Relaxed structures from a DFT study of P on Ni's site in Ni (Fm-3m)

They can include metastable forms and reference structures, such as a clean host or a free molecule. Learned potentials proposed many of the starting structures, and made any amorphous part.

A periodic cell (Ni107P, net moment 68.7 μB), relaxed in RPBE:
108
Lattice="0 -10.6589 0 -10.6589 0 0 0 0 -10.6589" pbc="T T T"
Ni -7.11 -10.658 -10.658
Ni -3.549 -10.658 -10.658
Ni -7.11 -7.107 -10.658
Ni -3.549 -7.107 -10.658
Ni -8.884 -5.333 -10.658
Ni -1.775 -5.333 -10.658
Ni -8.884 -1.773 -10.658
Ni -1.775 -1.773 -10.658
Ni 0 -10.644 -10.644
Ni -8.897 -8.882 -10.644
Ni -1.762 -8.882 -10.644
Ni 0 -7.121 -10.644
Ni -8.897 -10.644 -8.882
Ni -1.762 -10.644 -8.882
Ni -7.089 -8.882 -8.882
Ni -3.57 -8.882 -8.882
P 0 -8.882 -8.882
Ni -8.897 -7.121 -8.882
Ni -5.329 -7.102 -8.882
Ni -1.762 -7.121 -8.882
Ni -7.105 -5.328 -8.882
Ni -3.554 -5.328 -8.882
Ni 0 -5.313 -8.882
Ni -8.879 -3.553 -8.882
Ni -5.329 -3.553 -8.882
Ni -1.78 -3.553 -8.882
Ni -7.105 -1.778 -8.882
Ni -3.554 -1.778 -8.882
Ni 0 -1.793 -8.882
Ni -5.329 -0.004 -8.882
Ni -7.11 -10.658 -7.107
Ni -3.549 -10.658 -7.107
Ni 0 -10.644 -7.121
Ni -8.897 -8.882 -7.121
Ni -5.329 -8.882 -7.102
Ni -1.762 -8.882 -7.121
Ni -7.11 -7.107 -7.107
Ni -3.549 -7.107 -7.107
Ni 0 -7.121 -7.121
Ni -8.884 -5.333 -7.107
Ni -5.329 -5.331 -7.104
Ni -1.775 -5.333 -7.107
Ni -7.107 -3.553 -7.104
Ni -3.552 -3.553 -7.104
Ni 0 -3.553 -7.102
Ni -8.884 -1.773 -7.107
Ni -5.329 -1.775 -7.104
Ni -1.775 -1.773 -7.107
Ni -8.884 -10.658 -5.333
Ni -1.775 -10.658 -5.333
Ni -7.105 -8.882 -5.328
Ni -3.554 -8.882 -5.328
Ni 0 -8.882 -5.313
Ni -8.884 -7.107 -5.333
Ni -5.329 -7.104 -5.331
Ni -1.775 -7.107 -5.333
Ni -7.107 -5.33 -5.33
Ni -3.552 -5.33 -5.33
Ni 0 -5.328 -5.328
Ni -8.881 -3.553 -5.331
Ni -5.329 -3.553 -5.33
Ni -1.778 -3.553 -5.331
Ni -7.107 -1.776 -5.33
Ni -3.552 -1.776 -5.33
Ni 0 -1.778 -5.328
Ni -5.329 -0.002 -5.331
Ni -8.879 -8.882 -3.553
Ni -5.329 -8.882 -3.553
Ni -1.78 -8.882 -3.553
Ni -7.107 -7.104 -3.553
Ni -3.552 -7.104 -3.553
Ni 0 -7.102 -3.553
Ni -8.881 -5.331 -3.553
Ni -5.329 -5.33 -3.553
Ni -1.778 -5.331 -3.553
Ni -7.106 -3.553 -3.553
Ni -3.553 -3.553 -3.553
Ni 0 -3.553 -3.553
Ni -8.881 -1.775 -3.553
Ni -5.329 -1.776 -3.553
Ni -1.778 -1.775 -3.553
Ni -7.107 -0.002 -3.553
Ni -3.552 -0.002 -3.553
Ni 0 -0.004 -3.553
Ni -8.884 -10.658 -1.773
Ni -1.775 -10.658 -1.773
Ni -7.105 -8.882 -1.778
Ni -3.554 -8.882 -1.778
Ni 0 -8.882 -1.793
Ni -8.884 -7.107 -1.773
Ni -5.329 -7.104 -1.775
Ni -1.775 -7.107 -1.773
Ni -7.107 -5.33 -1.776
Ni -3.552 -5.33 -1.776
Ni 0 -5.328 -1.778
Ni -8.881 -3.553 -1.775
Ni -5.329 -3.553 -1.776
Ni -1.778 -3.553 -1.775
Ni -7.107 -1.776 -1.776
Ni -3.552 -1.776 -1.776
Ni 0 -1.778 -1.778
Ni -5.329 -0.002 -1.775
Ni -5.329 -8.882 -0.004
Ni -5.329 -5.331 -0.002
Ni -7.107 -3.553 -0.002
Ni -3.552 -3.553 -0.002
Ni 0 -3.553 -0.004
Ni -5.329 -1.775 -0.002

A periodic cell (Ni107P, net moment 64.8 μB), relaxed in PBEsol:
108
Lattice="0 -10.388 0 -10.388 0 0 0 0 -10.388" pbc="T T T"
Ni 0 -10.375 -10.375
Ni -8.67 -8.657 -10.375
Ni -1.718 -8.657 -10.375
Ni 0 -6.939 -10.375
Ni -8.67 -10.375 -8.657
Ni -1.718 -10.375 -8.657
Ni -6.91 -8.657 -8.657
Ni -3.478 -8.657 -8.657
P 0 -8.657 -8.657
Ni -8.67 -6.939 -8.657
Ni -5.194 -6.922 -8.657
Ni -1.718 -6.939 -8.657
Ni -6.924 -5.193 -8.657
Ni -3.464 -5.193 -8.657
Ni 0 -5.179 -8.657
Ni -8.653 -3.463 -8.657
Ni -5.194 -3.463 -8.657
Ni -1.735 -3.463 -8.657
Ni -6.924 -1.732 -8.657
Ni -3.464 -1.732 -8.657
Ni 0 -1.747 -8.657
Ni -5.194 -0.004 -8.657
Ni 0 -10.375 -6.939
Ni -8.67 -8.657 -6.939
Ni -5.194 -8.657 -6.922
Ni -1.718 -8.657 -6.939
Ni -6.928 -6.926 -6.926
Ni -3.46 -6.926 -6.926
Ni 0 -6.939 -6.939
Ni -8.657 -5.197 -6.926
Ni -5.194 -5.195 -6.924
Ni -1.731 -5.197 -6.926
Ni -6.926 -3.463 -6.924
Ni -3.462 -3.463 -6.924
Ni 0 -3.463 -6.922
Ni -8.657 -1.729 -6.926
Ni -5.194 -1.731 -6.924
Ni -1.731 -1.729 -6.926
Ni -6.928 0.001 -6.926
Ni -3.46 0.001 -6.926
Ni -6.924 -8.657 -5.193
Ni -3.464 -8.657 -5.193
Ni 0 -8.657 -5.179
Ni -8.657 -6.926 -5.197
Ni -5.194 -6.924 -5.195
Ni -1.731 -6.926 -5.197
Ni -6.926 -5.195 -5.195
Ni -3.462 -5.195 -5.195
Ni 0 -5.193 -5.193
Ni -8.655 -3.463 -5.195
Ni -5.194 -3.463 -5.194
Ni -1.733 -3.463 -5.195
Ni -6.926 -1.731 -5.195
Ni -3.462 -1.731 -5.195
Ni 0 -1.732 -5.193
Ni -8.657 0.001 -5.197
Ni -5.194 -0.001 -5.195
Ni -1.731 0.001 -5.197
Ni -8.653 -8.657 -3.463
Ni -5.194 -8.657 -3.463
Ni -1.735 -8.657 -3.463
Ni -6.926 -6.924 -3.463
Ni -3.462 -6.924 -3.463
Ni 0 -6.922 -3.463
Ni -8.655 -5.195 -3.463
Ni -5.194 -5.194 -3.463
Ni -1.733 -5.195 -3.463
Ni -6.925 -3.463 -3.463
Ni -3.463 -3.463 -3.463
Ni 0 -3.463 -3.463
Ni -8.655 -1.731 -3.463
Ni -5.194 -1.731 -3.463
Ni -1.733 -1.731 -3.463
Ni -6.926 -0.001 -3.463
Ni -3.462 -0.001 -3.463
Ni 0 -0.004 -3.463
Ni -6.924 -8.657 -1.732
Ni -3.464 -8.657 -1.732
Ni 0 -8.657 -1.747
Ni -8.657 -6.926 -1.729
Ni -5.194 -6.924 -1.731
Ni -1.731 -6.926 -1.729
Ni -6.926 -5.195 -1.731
Ni -3.462 -5.195 -1.731
Ni 0 -5.193 -1.732
Ni -8.655 -3.463 -1.731
Ni -5.194 -3.463 -1.731
Ni -1.733 -3.463 -1.731
Ni -6.926 -1.731 -1.731
Ni -3.462 -1.731 -1.731
Ni 0 -1.732 -1.732
Ni -8.657 0.001 -1.729
Ni -5.194 -0.001 -1.731
Ni -1.731 0.001 -1.729
Ni -5.194 -8.657 -0.004
Ni -6.928 -6.926 0.001
Ni -3.46 -6.926 0.001
Ni -8.657 -5.197 0.001
Ni -5.194 -5.195 -0.001
Ni -1.731 -5.197 0.001
Ni -6.926 -3.463 -0.001
Ni -3.462 -3.463 -0.001
Ni 0 -3.463 -0.004
Ni -8.657 -1.729 0.001
Ni -5.194 -1.731 -0.001
Ni -1.731 -1.729 0.001
Ni -6.928 0.001 0.001
Ni -3.46 0.001 0.001
